Relaxed surfaces of Ga2AlN3 (Cmc21)

Miller indices refer to the conventional cell with roughly a = 9.5 Å, b = 5.5 Å, c = 5.1 Å. A slab's termination, or an adsorbate's site, needn't be the most stable one. Unless it was free, the lattice is the bulk crystal's, which may come from another functional.

A (100) slab (6 Al, 12 Ga and 18 N atoms), relaxed in r2SCAN:
36
Lattice="5.1228 0 0 0 5.4642 0 0 0 26.546" pbc="T T F"
N 0.643 1.798 6.999
N 3.205 3.666 6.999
Ga 2.458 1.984 7.171
Ga 5.02 3.48 7.171
Al 0.015 0.887 8.487
N 3.245 0.865 8.527
N 0.684 4.599 8.527
Al 2.576 4.577 8.487
N 0.605 1.788 10.073
Ga 2.564 1.82 10.12
Ga 0.003 3.644 10.12
N 3.167 3.676 10.073
Ga 0.005 0.917 11.7
N 3.171 0.933 11.734
N 0.61 4.531 11.734
Ga 2.566 4.547 11.7
Al 2.564 1.835 13.273
N 0.67 1.865 13.273
Al 0.002 3.629 13.273
N 3.231 3.599 13.273
Ga 0.005 0.917 14.846
N 3.171 0.933 14.812
N 0.61 4.531 14.812
Ga 2.566 4.547 14.846
Ga 2.564 1.82 16.426
Ga 0.003 3.644 16.426
N 0.605 1.788 16.473
N 3.167 3.676 16.473
N 3.245 0.865 18.019
N 0.684 4.599 18.019
Al 0.015 0.887 18.059
Al 2.576 4.577 18.059
Ga 2.458 1.984 19.375
Ga 5.02 3.48 19.375
N 0.643 1.798 19.547
N 3.205 3.666 19.547

A (310) slab (8 Al, 16 Ga and 24 N atoms), relaxed in r2SCAN:
48
Lattice="5.1228 0 0 0 9.4654 0 0 0 23.1379" pbc="T T F"
N 0.621 0.793 6.996
N 0.694 3.988 7.085
N 0.624 7.066 7.073
Ga 2.413 0.796 7.265
Al 2.44 3.957 7.291
Ga 2.418 7.084 7.289
Ga 0.036 2.389 7.816
Al 0.032 5.511 7.838
Ga 0.029 8.678 7.836
N 3.208 2.401 7.884
N 3.26 5.489 7.886
N 3.202 8.68 7.96
N 0.606 5.524 9.704
N 0.614 2.331 9.77
Ga 2.555 2.354 9.8
Ga 2.551 5.525 9.789
N 0.678 8.719 9.773
Al 2.561 8.689 9.793
Al 0.018 0.781 10.629
N 3.243 0.752 10.636
Ga 0.017 3.943 10.644
Ga 0.018 7.117 10.628
N 3.18 7.138 10.636
N 3.179 3.945 10.701
N 0.618 0.791 12.437
Ga 2.578 0.793 12.494
N 0.682 3.984 12.502
Al 2.579 3.955 12.509
N 0.619 7.063 12.502
Ga 2.579 7.085 12.51
Ga 5.116 2.382 13.338
Al 0 5.512 13.345
Ga 5.112 8.676 13.349
N 3.175 2.405 13.368
N 3.24 5.482 13.365
N 3.168 8.677 13.434
N 0.64 5.522 15.178
N 0.646 2.335 15.254
Ga 2.597 2.347 15.322
Ga 2.59 5.523 15.302
N 0.698 8.712 15.252
Al 2.594 8.691 15.3
Al 5.001 0.779 15.847
Ga 4.979 7.117 15.849
Ga 4.974 3.94 15.873
N 3.255 0.748 16.053
N 3.182 3.943 16.142
N 3.185 7.136 16.065

A (110) slab (6 Al, 12 Ga and 18 N atoms), relaxed in r2SCAN with the first 12 atoms held:
36
Lattice="5.1228 0 0 0 5.4661 0 0 0 26.5987" pbc="T T F"
N 0.603 2.301 11.703
Ga 2.559 2.283 11.73
N 3.165 0.434 11.778
Ga 5.12 0.452 11.751
N 3.165 3.233 13.318
Ga 5.12 3.2 13.319
Al 2.559 5.016 13.328
N 0.665 5.034 13.358
N 3.226 0.432 14.856
Al 5.121 0.45 14.886
N 0.603 2.233 14.896
Ga 2.559 2.266 14.895
N 3.192 3.175 7.048
N 0.63 5.053 6.965
Ga 5.005 3.375 7.212
Ga 2.44 4.858 7.194
Ga 0.001 0.492 8.539
Al 2.566 2.279 8.546
N 3.174 0.507 8.576
N 0.672 2.309 8.613
N 3.221 3.157 10.121
Al 5.118 3.191 10.166
N 0.599 4.978 10.16
Ga 2.556 4.995 10.175
N 0.6 5.042 16.439
N 3.158 3.154 16.513
Ga 5.116 3.19 16.469
Ga 2.557 5.01 16.45
Ga 0.004 0.483 18.105
N 3.177 0.501 18.057
N 0.673 2.302 18.103
Al 2.569 2.272 18.109
Al 5.02 3.364 19.41
Ga 2.45 4.83 19.424
N 3.256 3.176 19.57
N 0.637 4.985 19.634

A (010) slab (8 Al, 16 Ga and 24 N atoms), relaxed in r2SCAN:
48
Lattice="5.1228 0 0 0 9.4687 0 0 0 23.1385" pbc="T T F"
N 3.253 0 7.013
N 3.186 3.194 7.074
N 3.186 6.274 7.074
Al 4.996 0 7.27
Ga 4.98 3.162 7.29
Ga 4.98 6.307 7.29
Ga 2.596 1.567 7.816
Ga 2.596 7.901 7.816
N 0.646 1.544 7.885
Al 2.589 4.734 7.861
N 0.646 7.924 7.885
N 0.693 4.734 7.964
N 3.233 4.734 9.705
N 3.174 1.539 9.769
Ga 5.116 1.57 9.802
Al 5.119 4.734 9.781
N 3.174 7.929 9.769
Ga 5.116 7.899 9.802
Al 2.578 0 10.646
N 0.619 3.193 10.637
Ga 2.579 3.162 10.627
N 0.619 6.275 10.637
Ga 2.579 6.306 10.627
N 0.68 0 10.704
N 3.241 0 12.435
Al 0.017 0 12.492
Ga 0.017 3.162 12.512
N 3.18 3.193 12.502
Ga 0.017 6.306 12.512
N 3.18 6.275 12.502
Ga 2.554 1.57 13.336
Ga 2.554 7.899 13.336
N 0.613 1.539 13.369
N 0.671 4.734 13.433
Al 2.558 4.734 13.357
N 0.613 7.929 13.369
N 3.255 4.734 15.174
N 3.207 1.544 15.254
Ga 0.035 1.567 15.323
Al 0.028 4.734 15.278
Ga 0.035 7.901 15.323
N 3.207 7.924 15.254
Ga 2.419 3.162 15.848
Ga 2.419 6.307 15.848
Al 2.434 0 15.868
N 0.691 0 16.125
N 0.624 3.194 16.065
N 0.624 6.274 16.065
